Relaxed point defects in KFeGe3O8 (P-1)

Each is one defect in a periodic cell, named by the atoms that it adds and removes. Nearby atoms may have rearranged, and its site needn't be the most stable one. Unless it was free, the lattice is the bulk crystal's, which may come from another functional.

One O vacancy (Fe8Ge24K8O63), relaxed in r2SCAN+U:
103
Lattice="-9.6704 -2.6724 6.9535 8.0635 13.1278 -13.6814 -20.2703 -7.5237 0.151" pbc="T T T"
Fe -6.842 6.519 -12.087
O 5.024 12.196 -12.142
O 2.975 10.23 -11.676
O -2.341 9.487 -11.638
Ge 4.612 10.77 -11.284
Ge -0.638 9.185 -11.25
O -10.768 5.067 -10.822
O -5.564 6.837 -10.779
O -0.357 9.032 -9.558
O -15.516 3.384 -9.385
Ge -10.606 5.196 -9.075
Ge -5.312 6.861 -9.078
O -8.971 5.741 -8.693
O -3.626 6.435 -8.72
O 2.368 8.366 -8.373
Ge -7.648 4.663 -8.313
O -5.493 8.394 -8.299
Fe 0.914 9.532 -8.286
Fe -11.443 1.95 -8.218
O -18.898 3.815 -8.203
O -11.003 3.769 -8.21
Ge -15.512 4.687 -8.204
O -14.013 5.579 -8.189
O -6.173 5.585 -8.218
K -15.059 1.192 -7.555
K -2.742 8.838 -7.627
O -7.658 3.808 -6.818
O -15.471 3.852 -6.7
O -12.354 1.743 -6.588
O -20.358 1.916 -6.547
K -4.978 4.309 -5.845
K -12.813 4.395 -5.743
O -13.728 -0.222 -5.32
Fe -8.662 3.838 -5.227
O -2.181 4.848 -5.178
O -10.03 5.087 -5.229
O -1.578 7.681 -5.239
Ge -12.351 0.836 -5.122
O -17.15 2.092 -5.101
O -9.387 2.133 -5.121
Ge -20.366 1.084 -5.041
O -16.409 -0.733 -4.822
O -4.11 6.689 -4.758
O -10.946 -0.155 -4.739
O -19.038 0.004 -4.66
Ge -9.378 0.589 -4.391
Ge -2.401 6.369 -4.389
Ge -14.772 -1.256 -4.348
Ge -17.416 0.603 -4.299
O -4.894 2.102 -4.061
O 0.485 3.912 -4.024
O -12.677 2.032 -3.872
O -7.39 4.157 -3.913
O -14.584 -1.112 -2.643
O -9.152 0.582 -2.646
O -17.233 0.695 -2.552
O -22.421 -1.122 -2.533
Ge -4.545 2.329 -2.351
Ge -19.521 -3.453 -2.183
Ge -7.135 4.168 -2.212
Ge -12.447 2.274 -2.143
O -2.887 2.895 -2.122
O -10.793 2.823 -1.882
O -5.441 3.757 -1.866
O -17.82 -3.815 -1.812
Ge -1.565 1.891 -1.559
O -11.899 -2.017 -1.477
O -19.663 -1.867 -1.505
Ge -9.401 1.865 -1.457
O -4.836 0.938 -1.387
O -8 2.899 -1.339
O -20.413 -4.627 -1.214
Fe -13.364 -0.896 -1.249
O -12.874 0.926 -1.159
K -9.041 -1.582 -0.757
K -16.98 -1.457 -0.834
O -1.662 1.072 -0.053
O -6.378 -1.021 0.088
O -9.437 1.04 0.052
O -14.444 -1.278 0.26
K -6.769 1.699 0.96
K -19.093 -5.769 1.068
O -16.175 -5.24 1.586
Ge -6.364 -1.755 1.643
O -11.086 -0.832 1.571
Fe -10.475 0.934 1.622
Fe -22.889 -6.633 1.7
O -7.93 -2.52 1.729
Ge -14.469 -2.016 1.838
O -17.855 -3.154 1.854
O -24.374 -5.531 1.958
O -12.986 -2.864 2.298
Ge -16.223 -3.695 2.394
Ge -11.358 -2.243 2.509
O -6.28 -0.411 2.779
O -21.588 -6.188 2.964
O -16.214 -3.868 4.123
O -10.972 -2.067 4.221
Ge -26.509 -7.864 4.686
Ge -21.314 -6.192 4.662
O -19.599 -6.504 5.014
O -24.897 -7.331 5.171
Fe -14.995 -3.544 5.493
